Relaxed structures from a DFT study of CH2C(O)CHNCH2O adsorbed on Cu(111)

They can include metastable forms and reference structures, such as a clean host or a free molecule. Learned potentials proposed many of the starting structures, and made any amorphous part.

A slab (C4Cu64H5NO2), relaxed in rev-vdW-DF2 with the first 32 atoms held:
76
Lattice="10.2041 0 0 -5.102 8.837 0 0 0 25" pbc="T T F"
Cu 1.276 0.736 6
Cu 3.826 0.736 6
Cu 6.378 0.736 6
Cu 8.929 0.736 6
Cu 0 2.946 6
Cu 2.551 2.946 6
Cu 5.102 2.946 6
Cu 7.653 2.946 6
Cu -1.276 5.155 6
Cu 1.275 5.155 6
Cu 3.826 5.155 6
Cu 6.378 5.155 6
Cu -2.551 7.364 6
Cu 0 7.364 6
Cu 2.551 7.364 6
Cu 5.102 7.364 6
Cu 0 0 8.083
Cu 2.551 0 8.083
Cu 5.102 0 8.083
Cu 7.653 0 8.083
Cu -1.276 2.209 8.083
Cu 1.275 2.209 8.083
Cu 3.826 2.209 8.083
Cu 6.378 2.209 8.083
Cu -2.551 4.418 8.083
Cu 0 4.418 8.083
Cu 2.551 4.418 8.083
Cu 5.102 4.418 8.083
Cu -3.827 6.628 8.083
Cu -1.276 6.628 8.083
Cu 1.276 6.628 8.083
Cu 3.826 6.628 8.083
Cu -0.035 1.486 10.146
Cu 2.529 1.488 10.133
Cu 5.082 1.486 10.136
Cu 7.642 1.485 10.149
Cu 1.244 3.696 10.145
Cu 3.804 3.709 10.132
Cu 6.363 3.693 10.148
Cu 2.53 5.91 10.132
Cu 5.077 5.91 10.132
Cu -1.3 3.706 10.172
Cu -2.553 5.9 10.189
Cu -0.044 5.903 10.191
Cu -3.828 8.093 10.163
Cu -1.301 8.108 10.175
Cu 1.227 8.095 10.17
Cu 3.8 8.135 10.156
Cu 1.268 0.753 12.162
Cu 3.801 0.821 12.177
Cu 6.33 0.754 12.167
Cu 0.079 2.983 12.181
Cu 2.55 2.979 12.2
Cu 5.047 2.981 12.203
Cu 7.521 2.976 12.188
Cu 1.296 5.185 12.182
Cu 3.798 5.183 12.213
Cu 6.3 5.179 12.183
Cu 2.531 7.375 12.203
Cu 5.062 7.377 12.204
Cu 8.895 0.693 12.252
Cu -1.301 5.114 12.301
Cu -2.635 7.393 12.274
Cu 0.015 7.403 12.272
O -1.284 2.4 13.6
O -1.31 7.45 13.791
N -1.293 5.133 14.317
C -1.298 6.532 14.825
C -1.276 2.76 14.894
C -1.282 4.189 15.196
H -0.392 6.668 15.447
H -2.199 6.656 15.458
H 8.946 0.794 15.71
C 8.942 1.865 15.911
H -1.278 4.445 16.267
H -1.256 2.205 16.945

A slab (C4Cu64H5NO2), relaxed in rev-vdW-DF2 with the first 32 atoms held:
76
Lattice="10.2041 0 0 -5.102 8.837 0 0 0 25" pbc="T T F"
Cu 1.276 0.736 6
Cu 3.826 0.736 6
Cu 6.378 0.736 6
Cu 8.929 0.736 6
Cu 0 2.946 6
Cu 2.551 2.946 6
Cu 5.102 2.946 6
Cu 7.653 2.946 6
Cu -1.276 5.155 6
Cu 1.275 5.155 6
Cu 3.826 5.155 6
Cu 6.378 5.155 6
Cu -2.551 7.364 6
Cu 0 7.364 6
Cu 2.551 7.364 6
Cu 5.102 7.364 6
Cu 0 0 8.083
Cu 2.551 0 8.083
Cu 5.102 0 8.083
Cu 7.653 0 8.083
Cu -1.276 2.209 8.083
Cu 1.275 2.209 8.083
Cu 3.826 2.209 8.083
Cu 6.378 2.209 8.083
Cu -2.551 4.418 8.083
Cu 0 4.418 8.083
Cu 2.551 4.418 8.083
Cu 5.102 4.418 8.083
Cu -3.827 6.628 8.083
Cu -1.276 6.628 8.083
Cu 1.276 6.628 8.083
Cu 3.826 6.628 8.083
Cu -1.312 3.687 10.144
Cu 1.254 3.701 10.13
Cu -2.578 5.896 10.133
Cu -0.016 5.902 10.129
Cu 2.528 5.91 10.13
Cu -1.296 8.115 10.129
Cu -0.036 1.469 10.174
Cu 2.49 1.479 10.168
Cu 5.076 1.491 10.152
Cu 7.624 1.507 10.211
Cu 3.81 3.686 10.151
Cu 6.346 3.678 10.162
Cu 5.066 5.927 10.164
Cu -3.86 8.115 10.168
Cu 1.254 8.142 10.158
Cu 3.806 8.133 10.173
Cu 3.761 0.716 12.156
Cu 6.288 0.705 12.243
Cu 8.858 0.783 12.243
Cu 5.013 2.945 12.231
Cu 0.014 2.988 12.16
Cu 2.509 2.965 12.203
Cu -1.254 5.202 12.178
Cu 1.257 5.171 12.208
Cu 3.777 5.154 12.198
Cu 6.344 5.176 12.158
Cu -2.527 7.34 12.16
Cu 2.506 7.349 12.176
Cu -0.023 7.359 12.195
Cu 1.275 0.762 12.29
Cu 7.678 3.089 12.273
Cu 5.064 7.32 12.257
O -4.424 8.374 13.821
O 5.98 1.744 14.024
N 8.931 0.8 14.225
C 7.077 2.356 14.403
C 7.263 3.74 14.374
H 6.374 4.384 14.365
H -2.04 4.164 14.82
C 4.908 8.798 14.807
C 8.165 1.5 14.974
H 4.418 7.934 15.299
H 0.339 0.565 15.567
H 8.28 1.494 16.07

A slab (C4Cu64H5NO2), relaxed in rev-vdW-DF2 with the first 32 atoms held:
76
Lattice="10.2041 0 0 -5.102 8.837 0 0 0 25" pbc="T T F"
Cu 1.276 0.736 6
Cu 3.826 0.736 6
Cu 6.378 0.736 6
Cu 8.929 0.736 6
Cu 0 2.946 6
Cu 2.551 2.946 6
Cu 5.102 2.946 6
Cu 7.653 2.946 6
Cu -1.276 5.155 6
Cu 1.275 5.155 6
Cu 3.826 5.155 6
Cu 6.378 5.155 6
Cu -2.551 7.364 6
Cu 0 7.364 6
Cu 2.551 7.364 6
Cu 5.102 7.364 6
Cu 0 0 8.083
Cu 2.551 0 8.083
Cu 5.102 0 8.083
Cu 7.653 0 8.083
Cu -1.276 2.209 8.083
Cu 1.275 2.209 8.083
Cu 3.826 2.209 8.083
Cu 6.378 2.209 8.083
Cu -2.551 4.418 8.083
Cu 0 4.418 8.083
Cu 2.551 4.418 8.083
Cu 5.102 4.418 8.083
Cu -3.827 6.628 8.083
Cu -1.276 6.628 8.083
Cu 1.276 6.628 8.083
Cu 3.826 6.628 8.083
Cu 2.516 1.492 10.14
Cu 5.089 1.495 10.146
Cu 6.355 3.69 10.149
Cu -2.573 5.898 10.132
Cu -0.02 5.894 10.128
Cu 2.53 5.906 10.127
Cu 5.075 5.912 10.128
Cu -1.299 8.104 10.134
Cu -0.042 1.488 10.198
Cu 7.636 1.484 10.18
Cu -1.287 3.679 10.184
Cu 1.242 3.686 10.153
Cu 3.814 3.693 10.159
Cu -3.854 8.131 10.162
Cu 1.247 8.116 10.151
Cu 3.798 8.152 10.194
Cu 3.785 0.716 12.143
Cu 6.308 0.63 12.189
Cu 1.27 0.692 12.209
Cu 2.558 3 12.181
Cu 5.017 3.002 12.232
Cu 7.656 3.037 12.189
Cu -1.298 5.189 12.198
Cu 1.254 5.188 12.189
Cu 3.794 5.191 12.206
Cu 6.343 5.21 12.177
Cu -0.048 7.34 12.198
Cu 2.517 7.342 12.202
Cu -2.575 7.357 12.2
Cu 5.061 7.358 12.199
Cu -0.001 3.006 12.285
Cu 8.85 0.737 12.355
O 6.377 2.114 13.58
O 0.93 1.856 13.785
N 8.939 1.313 14.347
C 0.144 1.284 14.785
C 6.67 2.007 14.887
H 0.429 0.229 14.966
C 8.054 1.677 15.212
H 4.749 2.528 15.641
H 0.251 1.861 15.725
C 5.779 2.258 15.874
H 8.348 1.829 16.261
H 6.081 2.187 16.918

A slab (C4Cu64H5NO2), relaxed in rev-vdW-DF2 with the first 32 atoms held:
76
Lattice="10.2041 0 0 -5.102 8.837 0 0 0 25" pbc="T T F"
Cu 1.276 0.736 6
Cu 3.826 0.736 6
Cu 6.378 0.736 6
Cu 8.929 0.736 6
Cu 0 2.946 6
Cu 2.551 2.946 6
Cu 5.102 2.946 6
Cu 7.653 2.946 6
Cu -1.276 5.155 6
Cu 1.275 5.155 6
Cu 3.826 5.155 6
Cu 6.378 5.155 6
Cu -2.551 7.364 6
Cu 0 7.364 6
Cu 2.551 7.364 6
Cu 5.102 7.364 6
Cu 0 0 8.083
Cu 2.551 0 8.083
Cu 5.102 0 8.083
Cu 7.653 0 8.083
Cu -1.276 2.209 8.083
Cu 1.275 2.209 8.083
Cu 3.826 2.209 8.083
Cu 6.378 2.209 8.083
Cu -2.551 4.418 8.083
Cu 0 4.418 8.083
Cu 2.551 4.418 8.083
Cu 5.102 4.418 8.083
Cu -3.827 6.628 8.083
Cu -1.276 6.628 8.083
Cu 1.276 6.628 8.083
Cu 3.826 6.628 8.083
Cu 7.621 1.492 10.122
Cu -1.314 3.696 10.126
Cu 1.246 3.692 10.127
Cu 3.808 3.704 10.145
Cu -0.033 5.901 10.122
Cu -1.302 8.113 10.145
Cu 1.259 8.116 10.123
Cu -0.015 1.483 10.159
Cu 2.522 1.462 10.177
Cu 5.056 1.478 10.157
Cu 6.339 3.716 10.152
Cu -2.608 5.914 10.19
Cu 2.545 5.897 10.161
Cu 5.08 5.924 10.194
Cu -3.855 8.133 10.232
Cu 3.83 8.104 10.17
Cu 2.504 2.982 12.139
Cu 3.843 0.744 12.249
Cu 6.361 0.743 12.191
Cu 8.845 0.784 12.176
Cu 5.069 2.901 12.173
Cu -0.072 3.017 12.18
Cu 7.617 2.957 12.186
Cu -1.298 5.16 12.192
Cu 1.23 5.171 12.194
Cu 3.737 5.165 12.23
Cu 0.03 7.346 12.153
Cu -2.512 7.354 12.21
Cu 2.507 7.392 12.189
Cu 1.157 0.879 12.31
Cu 6.367 5.148 12.277
Cu 5.059 7.447 12.308
O 4.959 4.933 13.807
O -1.999 8.528 13.976
N 5.399 7.166 14.284
C 1.937 0.112 14.425
H 2.241 2.23 14.412
C 1.498 1.426 14.456
C 4.854 5.895 14.805
H 0.544 1.659 14.931
C -3.964 7.824 14.989
H 3.798 6.075 15.084
H 5.429 5.59 15.703
H -3.683 7.485 15.999

A slab (C4Cu64H5NO2), relaxed in rev-vdW-DF2 with the first 32 atoms held:
76
Lattice="10.2041 0 0 -5.102 8.837 0 0 0 25" pbc="T T F"
Cu 1.276 0.736 6
Cu 3.826 0.736 6
Cu 6.378 0.736 6
Cu 8.929 0.736 6
Cu 0 2.946 6
Cu 2.551 2.946 6
Cu 5.102 2.946 6
Cu 7.653 2.946 6
Cu -1.276 5.155 6
Cu 1.275 5.155 6
Cu 3.826 5.155 6
Cu 6.378 5.155 6
Cu -2.551 7.364 6
Cu 0 7.364 6
Cu 2.551 7.364 6
Cu 5.102 7.364 6
Cu 0 0 8.083
Cu 2.551 0 8.083
Cu 5.102 0 8.083
Cu 7.653 0 8.083
Cu -1.276 2.209 8.083
Cu 1.275 2.209 8.083
Cu 3.826 2.209 8.083
Cu 6.378 2.209 8.083
Cu -2.551 4.418 8.083
Cu 0 4.418 8.083
Cu 2.551 4.418 8.083
Cu 5.102 4.418 8.083
Cu -3.827 6.628 8.083
Cu -1.276 6.628 8.083
Cu 1.276 6.628 8.083
Cu 3.826 6.628 8.083
Cu -0.012 1.486 10.142
Cu 5.075 1.474 10.134
Cu 7.631 1.493 10.121
Cu -1.309 3.708 10.119
Cu 6.35 3.725 10.148
Cu -0.032 5.906 10.123
Cu 2.524 5.908 10.136
Cu 1.252 8.116 10.129
Cu 2.548 1.475 10.204
Cu 1.257 3.682 10.156
Cu 3.785 3.683 10.16
Cu -2.592 5.935 10.176
Cu 5.075 5.912 10.16
Cu -3.852 8.115 10.215
Cu -1.32 8.126 10.195
Cu 3.826 8.1 10.174
Cu 5.08 2.96 12.138
Cu 6.409 0.745 12.171
Cu 1.192 0.803 12.208
Cu 8.885 0.76 12.194
Cu -0.095 2.999 12.164
Cu 7.621 2.958 12.183
Cu 3.728 5.148 12.168
Cu 6.339 5.121 12.228
Cu -1.299 5.17 12.177
Cu 1.221 5.181 12.199
Cu 0.017 7.349 12.173
Cu 2.507 7.375 12.2
Cu 3.94 0.746 12.292
Cu 2.488 3.004 12.267
Cu -2.526 7.416 12.301
Cu 5.018 7.383 12.292
O 5.58 6.074 13.82
O 1.98 1.843 13.995
N -2.902 7.567 14.279
C 2.932 1.039 14.422
C 4.293 1.31 14.435
H 4.622 2.354 14.4
C -3.723 6.457 14.806
H 4.973 0.592 14.897
C -2.74 8.62 14.988
H -3.033 5.631 15.068
H 5.946 6.795 15.715
H -3.156 8.687 16.006
